Relaxed structures: Fm-3m Ag(111) on I4/mmm Ba2HfS4(001)

10 cells of Ag(111) on 3 of Ba2HfS4(001), with [1-21] along [010]; the film is strained by +2.3% and −1.6% in the plane and −0.1% along its normal. The learned potential PET-MAD placed the film on the substrate, for up to three pairs of terminations. DFT then relaxed up to 6 Å on each side of the interface, with the rest of the substrate held and the rest of the film rigid, and the same atoms of each slab alone.

The interface (Ag50Ba18Hf9S36), relaxed in r2SCAN+rVV10:
113
Lattice="4.9221 0 0 0 14.7663 0 0 0 46.08" pbc="T T F"
S 4.919 4.919 6.685
S 4.919 9.841 6.685
S 4.919 14.763 6.685
Ba 2.464 2.459 7.104
Ba 2.464 7.381 7.104
Ba 2.464 12.303 7.104
S 0.004 2.459 9.244
Hf 0.001 4.92 9.204
S 2.462 4.919 9.244
S 0.004 7.381 9.244
Hf 0.001 9.842 9.204
S 2.462 9.841 9.244
S 0.004 12.303 9.244
Hf 0.001 14.764 9.204
S 2.462 14.764 9.244
Ba 2.461 2.461 11.478
Ba 2.461 7.383 11.478
Ba 2.461 12.305 11.478
S 0 0 11.797
S 0 4.922 11.797
S 0 9.844 11.797
S 2.461 2.461 14.553
S 2.461 7.383 14.553
S 2.461 12.305 14.553
Ba 0 0 14.871
Ba 0 4.922 14.871
Ba 0 9.844 14.871
S 2.461 0 17.109
S 0 2.461 17.109
Hf 2.461 2.461 17.109
S 2.461 4.922 17.109
S 0 7.383 17.109
Hf 2.461 7.383 17.109
S 2.461 9.844 17.109
S 0 12.305 17.109
Hf 2.461 12.305 17.109
Ba 0 0 19.347
Ba 0 4.922 19.347
Ba 0 9.844 19.347
S 2.461 2.461 19.666
S 2.461 7.383 19.666
S 2.461 12.305 19.666
S 0 0 22.421
S 0 4.922 22.421
S 0 9.844 22.421
Ba 2.461 2.461 22.74
Ba 2.461 7.383 22.74
Ba 2.461 12.305 22.74
S 2.46 0.001 24.976
Hf 4.921 0 24.954
S 0.009 2.461 24.962
Hf 0.006 4.922 24.956
S 2.467 4.924 24.976
S 4.92 7.383 24.971
S 2.452 9.843 24.975
Hf 4.914 9.846 24.956
S 4.908 12.307 24.959
Ba 2.491 2.461 27.058
Ba 2.458 7.384 27.062
Ba 2.421 12.305 27.057
S 0.033 4.911 27.568
S 4.888 9.861 27.565
S 0.002 14.763 27.568
Ag 1.212 0.763 29.987
Ag 3.664 5.19 29.961
Ag 1.238 9.605 29.962
Ag 3.688 14.035 29.984
Ag 1.198 3.704 30.052
Ag 1.215 6.668 30.137
Ag 3.688 8.127 30.133
Ag 3.704 11.091 30.054
Ag 3.662 2.236 30.172
Ag 1.236 12.561 30.172
Ag 2.916 0.721 32.383
Ag 0.481 2.222 32.387
Ag 2.924 3.741 32.387
Ag 0.454 5.173 32.4
Ag 2.947 6.635 32.387
Ag 0.478 8.159 32.401
Ag 2.914 9.628 32.385
Ag 0.471 11.064 32.401
Ag 2.968 12.576 32.374
Ag 0.462 14.067 32.397
Ag 4.638 0.754 34.727
Ag 2.177 2.23 34.727
Ag 4.638 3.707 34.727
Ag 2.177 5.184 34.727
Ag 4.638 6.66 34.727
Ag 2.177 8.137 34.727
Ag 4.638 9.613 34.727
Ag 2.177 11.09 34.727
Ag 4.638 12.567 34.727
Ag 2.177 14.043 34.727
Ag 1.405 0.755 37.061
Ag 3.866 2.231 37.061
Ag 1.405 3.708 37.061
Ag 3.866 5.185 37.061
Ag 1.405 6.661 37.061
Ag 3.866 8.138 37.061
Ag 1.405 9.614 37.061
Ag 3.866 11.091 37.061
Ag 1.405 12.568 37.061
Ag 3.866 14.044 37.061
Ag 3.085 0.754 39.414
Ag 0.624 2.231 39.414
Ag 3.085 3.708 39.414
Ag 0.624 5.184 39.414
Ag 3.085 6.661 39.414
Ag 0.624 8.138 39.414
Ag 3.085 9.614 39.414
Ag 0.624 11.091 39.414
Ag 3.085 12.568 39.414
Ag 0.624 14.044 39.414

The strained slab of Fm-3m Ag(111) alone (Ag50), relaxed in r2SCAN+rVV10:
50
Lattice="4.9221 0 0 0 14.7663 0 0 0 22.4" pbc="T T F"
Ag 1.223 0.753 6.541
Ag 3.684 2.23 6.541
Ag 1.223 3.707 6.54
Ag 3.684 5.183 6.54
Ag 1.223 6.66 6.54
Ag 3.684 8.137 6.54
Ag 1.223 9.613 6.54
Ag 3.684 11.089 6.54
Ag 1.223 12.566 6.541
Ag 3.684 14.043 6.54
Ag 2.924 0.753 8.867
Ag 0.464 2.23 8.867
Ag 2.925 3.707 8.867
Ag 0.463 5.183 8.867
Ag 2.925 6.66 8.867
Ag 0.463 8.137 8.867
Ag 2.924 9.613 8.867
Ag 0.463 11.089 8.867
Ag 2.924 12.566 8.867
Ag 0.463 14.043 8.867
Ag 4.621 0.753 11.202
Ag 2.16 2.23 11.202
Ag 4.621 3.706 11.202
Ag 2.16 5.183 11.202
Ag 4.621 6.66 11.202
Ag 2.16 8.136 11.202
Ag 4.621 9.613 11.202
Ag 2.16 11.09 11.202
Ag 4.621 12.566 11.202
Ag 2.16 14.043 11.202
Ag 1.388 0.754 13.536
Ag 3.849 2.231 13.536
Ag 1.388 3.707 13.536
Ag 3.849 5.184 13.536
Ag 1.388 6.661 13.536
Ag 3.849 8.137 13.536
Ag 1.388 9.614 13.536
Ag 3.849 11.091 13.536
Ag 1.388 12.567 13.536
Ag 3.849 14.044 13.536
Ag 3.068 0.754 15.889
Ag 0.607 2.231 15.889
Ag 3.068 3.707 15.889
Ag 0.607 5.184 15.889
Ag 3.068 6.661 15.889
Ag 0.607 8.137 15.889
Ag 3.068 9.614 15.889
Ag 0.607 11.09 15.889
Ag 3.068 12.567 15.889
Ag 0.607 14.044 15.889
